Relaxed structures from a DFT study of interstitial O in a stack of amorphous SiO2 between Ru(0001) electrodes with 1.1 more O per nm²

They can include metastable forms and reference structures, such as a clean host or a free molecule. Learned potentials proposed many of the starting structures, and made any amorphous part.

A periodic cell (O75Ru75Si36), relaxed in r2SCAN:
186
Lattice="9.7515 0 0 0.3751 9.7442 0 0.5397 -0.2174 29.5115" pbc="T T T"
Ru 9.447 0.469 0.043
Ru 7.557 2.48 0.03
Ru 0.395 3.134 -0.002
Ru 3.08 3.793 0.013
Ru 5.706 4.42 0.031
Ru 1.241 5.728 0.032
Ru 3.78 6.312 0.006
Ru 6.458 6.977 0.043
Ru 9.083 7.663 0.05
Ru 4.58 8.898 0.036
Ru 7.205 9.584 0.05
Ru 1.944 8.34 0.078
Ru 6.436 1.388 2.045
Ru 1.943 2.685 2.039
Ru 1.187 0.098 2.091
Ru 3.81 0.734 2.053
Ru 9.075 2.025 2.079
Ru 4.565 3.325 2.051
Ru 7.191 3.981 2.07
Ru 9.82 4.622 2.077
Ru 2.696 5.272 2.102
Ru 5.324 5.928 2.066
Ru 7.934 6.578 2.076
Ru 0.783 7.207 2.114
Ru 3.46 7.865 2.102
Ru 6.081 8.522 2.092
Ru 8.704 9.174 2.09
Ru 9.448 0.529 4.221
Ru 2.336 1.181 4.216
Ru 4.956 1.817 4.209
Ru 7.572 2.466 4.226
Ru 0.452 3.118 4.231
Ru 3.077 3.76 4.223
Ru 5.703 4.413 4.224
Ru 8.332 5.064 4.221
Ru 1.199 5.705 4.225
Ru 3.835 6.362 4.224
Ru 6.45 7.008 4.237
Ru 9.078 7.663 4.24
Ru 1.949 8.312 4.22
Ru 4.579 8.972 4.218
Ru 7.198 9.621 4.229
Ru 1.202 0.085 6.357
Ru 3.825 0.737 6.364
Ru 6.446 1.389 6.393
Ru 9.077 2.038 6.366
Ru 1.946 2.686 6.367
Ru 4.577 3.33 6.378
Ru 7.2 3.986 6.373
Ru 9.816 4.633 6.378
Ru 2.7 5.284 6.382
Ru 5.314 5.925 6.367
Ru 7.956 6.559 6.358
Ru 0.842 7.231 6.357
Ru 3.448 7.886 6.365
Ru 6.064 8.535 6.363
Ru 8.708 9.19 6.355
Ru 9.472 0.554 8.41
Ru 2.328 1.182 8.425
Ru 4.943 1.837 8.423
Ru 7.57 2.452 8.423
Ru 0.475 3.109 8.424
Ru 3.069 3.77 8.424
Ru 5.669 4.39 8.424
Ru 1.246 5.718 8.424
Ru 3.814 6.374 8.423
Ru 6.474 7.064 8.411
Ru 9.058 7.708 8.391
Ru 1.965 8.328 8.423
Ru 4.532 8.966 8.422
Ru 7.217 9.626 8.432
Ru 8.312 5.049 8.47
O 7.736 7.882 10.045
O 8.12 5.275 10.445
Si 8.061 6.713 11.162
O 9.511 7.058 11.843
O 6.859 6.779 12.249
O 5.562 9.054 12.668
O 2.709 0.65 12.908
O 4.294 6.688 12.997
O 1.793 5.782 13.054
Si 5.712 7.477 13.124
Si 0.674 6.967 13.161
O 1.51 8.321 13.436
Si 4.234 0.336 13.486
O 3.912 4.22 13.762
Si 3.257 5.706 13.77
O 4.967 1.73 13.893
Si 2.426 9.438 14.107
O 9.384 6.822 14.398
O 0.432 2.706 14.688
Si 4.306 2.982 14.723
O 8.002 4.429 14.667
O 6.184 7.413 14.661
O 3.95 9.122 14.682
O 1.257 0.403 15.322
O 2.957 6.165 15.304
O 2.986 2.384 15.401
Si 8.703 5.779 15.392
Si 9.062 3.51 15.507
Si 1.486 1.962 15.691
O 5.227 3.505 15.956
O 9.807 4.853 16.151
Si 6.296 7.189 16.242
O 7.702 6.428 16.456
O 8.531 2.551 16.72
O 5.055 6.331 16.841
Si 3.437 6.55 16.785
O 6.415 8.581 17.017
O 6.082 1.493 17.116
O 3.131 8.105 17.139
O 1.222 2.397 17.238
Si 5.497 2.996 17.474
Si 9.55 2.634 18.017
O 2.667 5.71 17.954
O 6.572 3.807 18.328
O 6.73 1.022 18.368
O 4.154 2.922 18.361
Si 6.233 9.374 18.394
Si 3.409 8.706 18.621
O 4.302 -0.053 18.659
O 9.167 4.059 18.715
O 2.143 9.575 19.044
O 9.611 1.572 19.241
Si 7.689 4.408 19.311
O 7.286 5.965 19.38
Si 2.824 6.035 19.557
O 3.709 7.416 19.593
O 6.77 8.56 19.66
Si 3.651 3.119 19.883
Si 1.221 1.035 19.961
O 2.285 2.265 20.101
O 3.448 4.698 20.194
Si 7.46 7.273 20.296
O 9.035 7.552 20.395
O 1.544 6.391 20.457
O 7.717 3.798 20.817
O 4.808 2.688 20.945
O 0.877 0.366 21.377
Si 10.058 6.802 21.389
O 6.842 6.989 21.766
O 9.445 5.44 22.02
Si 8.511 4.127 22.185
O 3.685 0.957 22.421
Si 4.708 2.21 22.478
O 10.284 7.866 22.589
O 9.415 2.871 22.692
Si 1.309 9.283 22.756
O 6.06 1.595 23.118
O 7.76 9.043 23.139
Si 6.711 7.775 23.17
O 2.725 8.692 23.241
O 7.391 4.373 23.316
O 5.234 8.411 23.282
O 4.175 3.418 23.429
Si 4.074 9.49 23.494
O 0.566 0.659 23.883
Si 6.963 0.602 24.024
Si 9.536 2.062 24.103
O 6.93 6.716 24.38
O 8.09 1.567 24.626
Si 7.084 5.128 24.703
O 3.767 0.505 24.924
Si 4.218 4.055 24.92
O 3.315 5.374 25.085
O 10.145 3.05 25.239
O 6.254 -0.151 25.257
O 5.734 4.464 25.308
O 8.262 4.875 25.766
O 3.588 2.949 25.961
O 0.979 5.5 26.195
Si 3.785 1.392 26.264
Si 9.68 4.26 26.255
O 2.722 7.624 26.306
Si 2.513 5.996 26.36
Si 6.324 9.542 26.83
O 5.233 1.286 27.074
O 2.701 0.565 27.183
O 5.046 8.542 27.224
Si 3.332 8.624 27.466
O 7.678 9.218 27.571
O 9.528 3.679 27.767
O 3.072 5.422 27.79
Ru 2.811 0.951 29.505
Ru 5.456 1.626 29.486
Ru 8.872 4.82 29.503

A periodic cell (O75Ru75Si36, net moment 1.1 μB), relaxed in r2SCAN:
186
Lattice="9.7515 0 0 0.3751 9.7442 0 0.5397 -0.2174 29.5115" pbc="T T T"
Ru 9.48 0.476 0.045
Ru 7.597 2.497 0.023
Ru 3.11 3.807 0.007
Ru 5.737 4.429 0.032
Ru 1.275 5.735 0.037
Ru 3.806 6.324 0.013
Ru 6.488 6.99 0.047
Ru 4.612 8.905 0.045
Ru 9.119 7.674 0.054
Ru 1.978 8.356 0.085
Ru 7.239 9.588 0.065
Ru 6.47 1.399 2.046
Ru 1.974 2.696 2.036
Ru 4.597 3.332 2.048
Ru 1.22 0.106 2.093
Ru 3.846 0.744 2.053
Ru 9.107 2.035 2.078
Ru 7.222 3.99 2.071
Ru 9.849 4.629 2.078
Ru 2.729 5.278 2.1
Ru 5.358 5.936 2.067
Ru 7.968 6.588 2.083
Ru 0.817 7.214 2.118
Ru 3.491 7.874 2.107
Ru 6.115 8.529 2.099
Ru 8.739 9.182 2.095
Ru 9.482 0.536 4.224
Ru 2.371 1.187 4.218
Ru 4.989 1.824 4.211
Ru 7.605 2.469 4.227
Ru 0.487 3.123 4.229
Ru 3.112 3.764 4.222
Ru 5.733 4.418 4.226
Ru 8.365 5.07 4.222
Ru 1.233 5.712 4.225
Ru 3.87 6.368 4.228
Ru 6.483 7.014 4.242
Ru 9.114 7.669 4.245
Ru 1.982 8.318 4.226
Ru 4.613 8.979 4.223
Ru 7.232 9.626 4.234
Ru 1.236 0.088 6.363
Ru 3.86 0.741 6.375
Ru 6.479 1.391 6.398
Ru 9.112 2.042 6.371
Ru 1.979 2.69 6.372
Ru 4.609 3.333 6.388
Ru 7.234 3.986 6.372
Ru 9.858 4.634 6.372
Ru 2.734 5.287 6.386
Ru 5.346 5.929 6.373
Ru 7.994 6.565 6.361
Ru 0.878 7.235 6.362
Ru 3.482 7.889 6.373
Ru 6.096 8.538 6.373
Ru 8.743 9.192 6.364
Ru 9.503 0.556 8.415
Ru 2.359 1.184 8.431
Ru 4.978 1.836 8.428
Ru 7.603 2.449 8.425
Ru 0.508 3.118 8.425
Ru 3.095 3.772 8.427
Ru 5.715 4.392 8.433
Ru 8.333 5.044 8.45
Ru 1.276 5.723 8.429
Ru 3.843 6.374 8.427
Ru 6.514 7.069 8.414
Ru 9.09 7.705 8.405
Ru 1.995 8.33 8.428
Ru 4.567 8.972 8.432
Ru 7.253 9.623 8.441
O 7.8 7.834 10.041
O 7.913 5.22 10.364
Si 7.99 6.625 11.184
O 9.444 6.77 11.868
O 6.739 6.773 12.167
O 5.422 9.019 12.559
O 2.659 0.693 12.658
O 4.262 6.579 13.028
O 1.461 8.338 13.033
Si 5.614 7.47 13.092
O 1.788 5.739 13.163
Si 0.676 6.931 13.155
Si 4.109 0.327 13.382
Si 2.247 9.504 13.804
O 4.853 1.671 13.89
Si 3.241 5.664 13.917
O 3.888 4.181 14.03
O 9.508 7.035 14.472
O 3.705 9.126 14.503
O 6.159 7.521 14.586
O 0.422 3.008 14.677
O 8.033 4.77 14.651
O 0.95 0.501 14.879
Si 4.218 2.831 14.884
O 2.849 2.218 15.437
O 2.951 6.267 15.39
Si 8.998 3.739 15.527
Si 8.736 6.041 15.479
Si 1.273 1.947 15.58
O 5.205 3.116 16.129
Si 6.277 7.446 16.188
O 9.72 5.045 16.297
O 8.271 2.666 16.456
O 7.741 6.83 16.455
O 5.115 6.503 16.821
O 6.21 8.937 16.775
Si 3.486 6.651 16.86
O 0.911 2.108 17.134
O 3.165 8.187 17.262
O 8.506 0.618 17.692
Si 5.434 2.855 17.721
Si 9.167 2.151 17.895
O 2.764 5.752 18.015
O 6.159 1.456 18.057
Si 5.872 -0.115 18.235
O 3.977 2.864 18.437
O 6.273 4.01 18.458
O 8.881 3.689 18.565
Si 3.448 8.737 18.768
O 4.383 -0.107 18.869
O 1.835 -0.109 19.178
Si 7.629 4.389 19.25
O 7.089 8.689 19.247
O 7.569 6.015 19.291
O 9.615 1.58 19.453
Si 2.836 6.044 19.629
O 3.69 7.43 19.737
Si 3.588 3.131 19.972
Si 1.218 1.065 20.088
Si 7.593 7.417 20.076
O 2.253 2.307 20.33
O 3.455 4.716 20.285
O 1.512 6.342 20.5
O 9.116 7.71 20.485
O 7.664 3.88 20.815
O 4.805 2.696 20.99
Si 10.065 6.837 21.441
O 0.944 0.327 21.503
O 6.771 7.232 21.494
O 9.374 5.504 22.072
Si 8.5 4.144 22.15
O 3.63 1.011 22.523
Si 4.687 2.237 22.511
O 9.433 2.898 22.677
O 10.346 7.83 22.705
Si 1.334 9.269 22.869
Si 6.731 7.848 22.974
O 7.788 9.108 23.079
O 6.017 1.607 23.183
O 7.397 4.3 23.334
O 5.271 8.478 23.265
O 2.742 8.708 23.442
O 4.18 3.457 23.474
Si 4.096 9.518 23.545
Si 6.986 0.623 24.008
O 0.568 0.684 23.975
Si 9.536 2.099 24.087
O 6.989 6.742 24.148
O 8.086 1.613 24.622
Si 7.105 5.196 24.622
Si 4.253 4.11 24.938
O 3.869 0.505 25.006
O 3.277 5.377 25.123
O 10.114 3.114 25.244
O 6.347 -0.166 25.277
O 5.741 4.621 25.305
O 8.256 4.999 25.751
O 3.71 2.99 26.034
Si 9.639 4.317 26.243
Si 3.881 1.427 26.302
O 0.967 5.54 26.295
Si 2.509 6.014 26.39
O 2.739 7.643 26.357
Si 6.39 9.524 26.824
O 5.323 1.273 27.14
O 2.782 0.606 27.237
O 5.095 8.543 27.257
Si 3.386 8.655 27.469
O 7.716 9.154 27.611
O 9.469 3.711 27.77
O 3.099 5.441 27.824
Ru 2.848 0.956 29.507
Ru 5.492 1.625 29.479
Ru 0.961 2.933 29.502
Ru 8.898 4.826 29.505

A periodic cell (O75Ru75Si36), relaxed in r2SCAN:
186
Lattice="9.7515 0 0 0.3751 9.7442 0 0.5397 -0.2174 29.5115" pbc="T T T"
Ru 2.292 1.176 0.014
Ru 7.575 2.488 0.045
Ru 0.411 3.144 0.011
Ru 3.099 3.797 0.031
Ru 8.343 5.043 0.009
Ru 3.795 6.317 0.026
Ru 9.465 0.478 0.063
Ru 5.72 4.426 0.051
Ru 1.258 5.732 0.053
Ru 6.473 6.987 0.064
Ru 9.103 7.672 0.071
Ru 1.959 8.349 0.1
Ru 4.598 8.904 0.06
Ru 7.226 9.587 0.077
Ru 1.205 0.105 2.111
Ru 3.829 0.741 2.073
Ru 6.455 1.396 2.066
Ru 9.092 2.033 2.096
Ru 1.957 2.693 2.055
Ru 4.582 3.33 2.069
Ru 7.208 3.988 2.088
Ru 9.835 4.628 2.094
Ru 2.714 5.278 2.119
Ru 5.34 5.934 2.083
Ru 7.952 6.586 2.097
Ru 0.801 7.212 2.135
Ru 3.477 7.871 2.124
Ru 6.098 8.528 2.115
Ru 8.724 9.18 2.111
Ru 9.467 0.536 4.241
Ru 2.354 1.187 4.234
Ru 4.974 1.823 4.228
Ru 7.59 2.471 4.244
Ru 0.471 3.123 4.248
Ru 3.095 3.765 4.239
Ru 5.72 4.419 4.242
Ru 8.35 5.069 4.239
Ru 1.217 5.709 4.242
Ru 3.854 6.367 4.243
Ru 1.967 8.317 4.239
Ru 4.597 8.978 4.238
Ru 7.217 9.626 4.248
Ru 6.469 7.012 4.257
Ru 9.097 7.668 4.26
Ru 1.221 0.09 6.375
Ru 3.844 0.741 6.382
Ru 6.465 1.392 6.411
Ru 9.096 2.042 6.384
Ru 1.965 2.69 6.385
Ru 4.596 3.335 6.397
Ru 7.218 3.989 6.387
Ru 9.838 4.637 6.392
Ru 2.719 5.289 6.399
Ru 5.333 5.931 6.387
Ru 7.977 6.565 6.376
Ru 0.862 7.236 6.374
Ru 3.466 7.891 6.383
Ru 6.083 8.539 6.382
Ru 8.728 9.194 6.374
Ru 9.489 0.558 8.429
Ru 2.347 1.186 8.444
Ru 4.963 1.84 8.441
Ru 7.587 2.453 8.439
Ru 0.496 3.114 8.44
Ru 3.085 3.774 8.441
Ru 5.69 4.393 8.442
Ru 1.265 5.723 8.44
Ru 3.831 6.379 8.441
Ru 6.497 7.068 8.43
Ru 9.079 7.708 8.413
Ru 1.983 8.332 8.441
Ru 4.553 8.97 8.441
Ru 7.236 9.633 8.448
Ru 8.329 5.046 8.473
O 7.798 7.84 10.075
O 8.09 5.212 10.444
Si 8.043 6.64 11.181
O 9.462 6.907 11.944
O 6.774 6.74 12.183
O 5.513 9.034 12.64
O 2.705 0.679 12.828
O 4.243 6.661 13.011
Si 5.66 7.453 13.08
O 1.79 5.727 13.183
Si 0.707 6.955 13.199
O 1.557 8.323 13.244
Si 4.199 0.329 13.459
O 4.929 1.701 13.925
Si 3.27 5.695 13.882
O 4.01 4.251 13.983
Si 2.372 9.468 13.995
O 7.999 4.771 14.483
O 9.54 7.019 14.539
O 6.173 7.388 14.599
O 3.863 9.136 14.641
O 10.039 2.769 14.669
Si 4.274 2.898 14.84
O 1.122 0.426 15.158
O 2.843 2.376 15.323
Si 8.902 3.686 15.31
Si 8.709 5.985 15.421
O 2.959 6.237 15.387
Si 1.34 1.965 15.627
O 7.837 2.758 16.185
O 5.184 3.142 16.151
O 9.664 4.884 16.163
Si 6.26 7.325 16.192
O 7.719 6.679 16.472
O 6.209 8.816 16.786
O 8.517 1.689 16.924
O 5.098 6.405 16.859
Si 3.471 6.58 16.868
O 1.144 2.356 17.199
O 3.166 8.12 17.287
Si 5.482 2.78 17.706
O 6.188 1.349 17.98
O 2.723 5.694 18.022
Si 9.521 2.391 18.068
Si 6.222 9.547 18.221
O 6.381 3.892 18.442
O 4.048 2.782 18.462
O 9.004 3.849 18.518
Si 3.462 8.641 18.795
O 4.761 9.56 18.897
O 7.179 8.696 19.207
O 2.22 9.531 19.23
Si 7.661 4.401 19.261
O 7.504 6.006 19.305
O 9.66 1.468 19.373
Si 2.834 5.972 19.64
O 3.726 7.334 19.74
Si 3.625 3.057 19.986
Si 1.255 0.973 20.133
Si 7.604 7.417 20.09
O 2.251 2.246 20.282
O 3.451 4.638 20.273
O 9.147 7.641 20.45
O 1.533 6.299 20.527
O 7.781 3.798 20.766
O 4.818 2.642 21.015
O 0.865 0.307 21.526
Si 10.072 6.793 21.46
O 6.772 7.271 21.484
O 9.381 5.459 22.066
Si 8.51 4.098 22.172
O 3.613 0.979 22.5
Si 4.669 2.208 22.554
O 9.423 2.853 22.706
O 10.313 7.802 22.708
Si 1.301 9.237 22.907
Si 6.719 7.851 22.992
O 7.776 9.11 23.088
O 5.996 1.588 23.222
O 5.247 8.458 23.246
O 7.343 4.29 23.268
O 2.728 8.679 23.398
O 4.138 3.444 23.466
Si 4.077 9.5 23.555
O 0.542 0.645 24
Si 6.963 0.601 24.058
Si 9.526 2.072 24.141
O 6.983 6.711 24.115
Si 7.083 5.162 24.598
O 8.069 1.597 24.653
Si 4.217 4.097 24.947
O 3.835 0.51 24.983
O 3.269 5.381 25.115
O 10.128 3.092 25.254
O 5.724 4.586 25.269
O 6.691 9.524 25.283
O 8.259 4.948 25.678
O 3.672 2.971 26.017
Si 9.643 4.316 26.248
O 0.95 5.552 26.231
Si 3.852 1.41 26.313
O 2.727 7.65 26.338
Si 2.492 6.024 26.392
Si 6.364 9.508 26.851
O 5.306 1.268 27.102
O 2.753 0.59 27.223
O 5.068 8.534 27.253
Si 3.357 8.641 27.494
O 7.707 9.163 27.606
O 9.466 3.732 27.758
O 3.062 5.44 27.811
Ru 5.48 1.629 29.505

A periodic cell (O75Ru75Si36, net moment 1 μB), relaxed in r2SCAN:
186
Lattice="9.7515 0 0 0.3751 9.7442 0 0.5397 -0.2174 29.5115" pbc="T T T"
Ru 9.457 0.501 0.045
Ru 2.281 1.204 0.001
Ru 7.571 2.513 0.029
Ru 3.09 3.831 0.016
Ru 5.718 4.456 0.033
Ru 1.257 5.764 0.035
Ru 3.785 6.352 0.012
Ru 6.467 7.011 0.044
Ru 4.59 8.933 0.041
Ru 9.094 7.699 0.051
Ru 1.959 8.386 0.08
Ru 7.216 9.617 0.066
Ru 1.951 2.72 2.041
Ru 1.2 0.126 2.092
Ru 3.824 0.765 2.057
Ru 6.449 1.42 2.051
Ru 9.086 2.056 2.077
Ru 4.576 3.357 2.056
Ru 7.203 4.013 2.068
Ru 9.828 4.651 2.076
Ru 2.709 5.302 2.099
Ru 5.338 5.959 2.067
Ru 7.948 6.608 2.078
Ru 0.797 7.237 2.117
Ru 3.47 7.897 2.107
Ru 6.093 8.549 2.098
Ru 8.719 9.201 2.094
Ru 9.459 0.553 4.227
Ru 2.35 1.205 4.221
Ru 4.966 1.844 4.214
Ru 7.586 2.486 4.226
Ru 0.469 3.139 4.224
Ru 3.092 3.783 4.223
Ru 5.712 4.437 4.226
Ru 8.347 5.089 4.219
Ru 1.213 5.732 4.226
Ru 3.851 6.388 4.23
Ru 6.464 7.032 4.241
Ru 9.094 7.689 4.245
Ru 1.961 8.335 4.229
Ru 4.594 8.997 4.226
Ru 7.212 9.64 4.233
Ru 1.215 0.103 6.367
Ru 3.84 0.755 6.379
Ru 6.458 1.403 6.395
Ru 9.095 2.054 6.37
Ru 1.962 2.701 6.378
Ru 4.59 3.352 6.391
Ru 7.209 3.999 6.353
Ru 9.851 4.647 6.361
Ru 2.717 5.302 6.389
Ru 5.329 5.949 6.38
Ru 7.976 6.59 6.361
Ru 0.853 7.255 6.369
Ru 3.462 7.903 6.377
Ru 6.076 8.548 6.379
Ru 8.726 9.199 6.374
Ru 9.477 0.564 8.42
Ru 2.338 1.194 8.439
Ru 4.961 1.844 8.428
Ru 7.573 2.455 8.418
Ru 0.501 3.125 8.422
Ru 3.067 3.788 8.429
Ru 5.725 4.408 8.444
Ru 8.309 5.033 8.396
Ru 1.261 5.735 8.433
Ru 3.818 6.39 8.431
Ru 6.51 7.073 8.433
Ru 9.062 7.697 8.436
Ru 1.974 8.342 8.434
Ru 4.558 8.986 8.437
Ru 7.221 9.656 8.428
O 7.838 7.606 10.115
O 7.751 4.975 10.29
Si 7.998 6.326 11.175
O 9.487 6.278 11.803
O 2.842 0.323 12.2
O 6.854 6.472 12.273
O 5.551 8.734 12.527
O 1.425 8.033 12.69
O 4.407 6.28 13.133
Si 0.717 6.615 13.056
Si 4.155 0.058 13.204
O 1.889 5.505 13.185
Si 5.731 7.218 13.161
Si 2.258 9.257 13.302
O 4.774 1.417 13.827
Si 3.307 5.439 14.006
O 0.918 0.478 14.118
O 3.794 3.899 14.147
O 3.581 8.905 14.229
O 9.576 6.763 14.397
O 6.281 7.435 14.63
Si 4.177 2.516 14.927
O 0.543 2.843 14.978
O 8.166 4.491 14.972
Si 1.276 1.456 15.371
O 3.028 6.15 15.426
O 2.851 1.798 15.513
Si 8.861 5.885 15.56
Si 9.226 3.614 15.897
O 5.241 2.853 16.093
Si 6.422 7.406 16.244
O 9.915 5.015 16.474
O 7.87 6.715 16.493
O 0.68 0.804 16.706
O 5.205 6.493 16.819
Si 3.584 6.7 16.846
O 6.455 8.883 16.801
O 8.614 2.587 16.955
O 3.306 8.267 17.145
Si 9.177 1.216 17.691
Si 5.606 2.939 17.691
O 8.107 0.06 17.831
O 6.591 4.163 18.113
O 2.835 5.898 18.05
Si 6.372 0.021 18.19
O 6.386 1.666 18.205
O 4.192 3.182 18.449
O 4.654 0.087 18.507
Si 3.753 8.926 18.589
O 9.192 4.776 18.834
O 2.154 0.085 19.106
O 9.84 1.664 19.119
Si 7.588 4.821 19.184
O 6.965 6.301 19.362
Si 3.001 6.3 19.627
O 3.934 7.634 19.62
O 6.967 8.964 19.633
Si 1.417 1.238 19.924
Si 3.708 3.389 19.962
O 2.342 2.554 20.21
Si 7.45 7.583 20.211
O 3.57 4.96 20.331
O 9.059 7.555 20.272
O 1.708 6.694 20.508
O 7.783 4.102 20.668
O 4.872 2.894 21.013
O 1.006 0.562 21.339
Si 10.114 6.97 21.317
O 6.894 7.293 21.728
O 9.572 5.602 22.025
Si 8.559 4.345 22.067
O 3.727 1.101 22.462
Si 4.719 2.375 22.507
O 10.258 8.089 22.503
O 9.379 3.04 22.625
Si 1.34 9.462 22.688
O 6.06 1.821 23.223
O 7.422 4.587 23.21
Si 6.763 7.989 23.15
O 7.79 9.274 23.18
O 2.722 8.853 23.289
O 5.27 8.572 23.374
Si 3.711 -0.115 23.515
O 4.115 3.544 23.478
O 0.572 0.842 23.825
Si 9.558 2.248 24.027
Si 7.001 0.82 24.058
O 7.016 6.907 24.351
Si 7.131 5.308 24.61
O 8.137 1.778 24.658
Si 4.256 4.201 24.933
O 3.784 0.631 24.983
O 3.318 5.492 25.14
O 10.203 3.227 25.181
O 5.772 4.662 25.242
O 6.308 0.062 25.313
O 8.277 5.004 25.718
O 3.71 3.097 26.051
Si 9.683 4.384 26.212
Si 3.836 1.526 26.3
O 0.972 5.642 26.271
O 2.719 7.748 26.348
Si 2.51 6.117 26.385
Si 5.983 -0.103 26.85
O 2.746 0.693 27.242
O 5.259 1.369 27.187
O 5.074 8.633 27.248
Si 3.367 8.746 27.468
O 7.693 9.248 27.608
O 9.525 3.773 27.741
O 3.078 5.539 27.824
Ru 5.463 1.654 29.488
Ru 0.943 2.963 29.494
Ru 8.88 4.848 29.49

A periodic cell (O75Ru75Si36), relaxed in r2SCAN:
186
Lattice="9.7515 0 0 0.3751 9.7442 0 0.5397 -0.2174 29.5115" pbc="T T T"
Ru 2.288 1.204 0.005
Ru 7.572 2.517 0.042
Ru 0.41 3.174 0.006
Ru 3.096 3.828 0.024
Ru 5.72 4.456 0.044
Ru 8.343 5.072 0.004
Ru 1.258 5.762 0.044
Ru 3.794 6.347 0.018
Ru 9.462 0.506 0.057
Ru 6.473 7.014 0.057
Ru 9.098 7.701 0.063
Ru 1.958 8.378 0.09
Ru 4.596 8.934 0.051
Ru 7.222 9.619 0.066
Ru 1.957 2.721 2.05
Ru 1.203 0.132 2.104
Ru 3.827 0.769 2.066
Ru 6.453 1.424 2.059
Ru 9.091 2.061 2.091
Ru 4.58 3.36 2.063
Ru 7.207 4.017 2.083
Ru 9.835 4.657 2.089
Ru 2.712 5.307 2.112
Ru 5.339 5.964 2.078
Ru 7.951 6.615 2.09
Ru 0.8 7.241 2.128
Ru 3.476 7.9 2.116
Ru 6.096 8.556 2.107
Ru 8.722 9.208 2.104
Ru 9.464 0.562 4.236
Ru 2.353 1.214 4.229
Ru 4.972 1.851 4.222
Ru 7.589 2.498 4.238
Ru 0.47 3.151 4.242
Ru 3.094 3.793 4.234
Ru 5.718 4.447 4.236
Ru 8.349 5.098 4.234
Ru 1.216 5.739 4.237
Ru 3.853 6.396 4.238
Ru 1.965 8.345 4.234
Ru 4.596 9.006 4.233
Ru 7.215 9.653 4.243
Ru 6.468 7.041 4.251
Ru 9.096 7.696 4.255
Ru 1.218 0.117 6.371
Ru 3.842 0.767 6.378
Ru 6.463 1.419 6.406
Ru 9.095 2.068 6.378
Ru 1.964 2.716 6.38
Ru 4.594 3.363 6.391
Ru 7.215 4.017 6.379
Ru 9.838 4.663 6.385
Ru 2.718 5.316 6.393
Ru 5.332 5.959 6.383
Ru 7.975 6.594 6.373
Ru 0.858 7.265 6.372
Ru 3.465 7.918 6.379
Ru 6.081 8.564 6.379
Ru 8.726 9.218 6.374
Ru 9.486 0.582 8.426
Ru 2.345 1.212 8.439
Ru 4.961 1.866 8.435
Ru 7.582 2.478 8.433
Ru 0.498 3.138 8.434
Ru 3.082 3.801 8.436
Ru 5.69 4.42 8.437
Ru 1.265 5.748 8.436
Ru 3.829 6.405 8.437
Ru 6.5 7.092 8.435
Ru 9.072 7.73 8.421
Ru 1.981 8.359 8.437
Ru 4.553 8.995 8.438
Ru 7.23 9.665 8.441
Ru 8.328 5.065 8.462
O 7.799 7.794 10.098
O 8.113 5.168 10.437
Si 8.062 6.587 11.193
O 9.479 6.856 11.956
O 6.815 6.654 12.225
O 5.508 8.924 12.595
O 2.746 0.621 12.786
O 4.289 6.511 13.036
O 1.814 5.65 13.142
Si 5.673 7.362 13.091
Si 0.731 6.879 13.206
O 1.565 8.258 13.251
Si 4.232 0.245 13.421
O 5.004 1.595 13.885
Si 3.276 5.561 13.878
O 3.998 4.106 14.037
Si 2.394 9.422 13.951
O 8.258 4.613 14.193
O 0.855 2.943 14.371
O 9.582 6.908 14.57
O 6.154 7.392 14.622
O 3.875 9.068 14.604
Si 4.423 2.773 14.874
Si 9.237 3.549 14.964
O 1.15 0.459 15.066
Si 8.726 5.785 15.322
O 2.917 6.111 15.365
Si 1.519 1.969 15.529
O 3.101 2.16 15.552
O 8.553 2.159 15.583
O 5.463 3.043 16.091
O 9.662 4.681 16.087
Si 6.267 7.182 16.203
O 7.641 6.336 16.358
O 5.033 6.348 16.847
Si 3.406 6.52 16.832
O 6.403 8.617 16.91
O 1.045 2.389 17.026
O 8.198 2.416 16.966
O 3.056 8.067 17.178
Si 5.643 2.724 17.685
O 6.238 1.252 18.005
Si 9.517 2.661 17.979
O 2.646 5.666 17.999
Si 6.193 9.477 18.258
O 4.181 2.845 18.387
O 6.542 3.822 18.436
O 9.163 4.101 18.651
Si 3.352 8.655 18.661
O 4.648 9.579 18.685
O 2.115 9.565 19.084
O 9.66 1.644 19.234
Si 7.711 4.496 19.291
O 7.347 6.071 19.297
O 6.99 8.743 19.45
Si 2.801 5.984 19.606
O 3.651 7.379 19.645
Si 3.69 3.093 19.899
Si 1.229 1.058 19.98
O 2.316 2.257 20.121
O 3.476 4.666 20.217
Si 7.527 7.416 20.175
O 9.104 7.602 20.389
O 1.525 6.301 20.528
O 7.776 3.916 20.805
O 4.852 2.686 20.968
O 0.857 0.42 21.402
Si 10.063 6.836 21.435
O 6.816 7.177 21.616
O 9.4 5.534 22.132
Si 8.51 4.187 22.209
O 3.654 1.039 22.467
Si 4.712 2.263 22.513
O 10.299 7.919 22.613
O 9.418 2.928 22.704
Si 1.315 9.339 22.781
Si 6.72 7.858 23.077
O 7.778 9.117 23.113
O 6.041 1.635 23.178
O 5.247 8.49 23.247
O 7.348 4.367 23.31
O 2.733 8.746 23.261
O 4.187 3.496 23.434
Si 4.08 9.548 23.508
O 0.581 0.721 23.906
Si 6.976 0.641 24.044
Si 9.541 2.122 24.118
O 6.949 6.76 24.249
O 8.1 1.614 24.643
Si 7.077 5.192 24.665
Si 4.219 4.121 24.93
O 3.798 0.529 24.953
O 3.28 5.411 25.096
O 10.141 3.122 25.249
O 6.291 -0.145 25.27
O 5.723 4.58 25.314
O 8.26 4.961 25.73
O 3.629 2.989 25.968
O 0.962 5.574 26.226
Si 3.82 1.433 26.28
Si 9.662 4.334 26.257
O 2.732 7.675 26.32
Si 2.504 6.049 26.378
Si 5.974 -0.179 26.84
O 5.27 1.315 27.083
O 2.73 0.613 27.202
O 5.064 8.574 27.24
Si 3.351 8.669 27.48
O 7.698 9.236 27.59
O 9.499 3.742 27.765
O 3.076 5.468 27.799
Ru 5.475 1.66 29.498
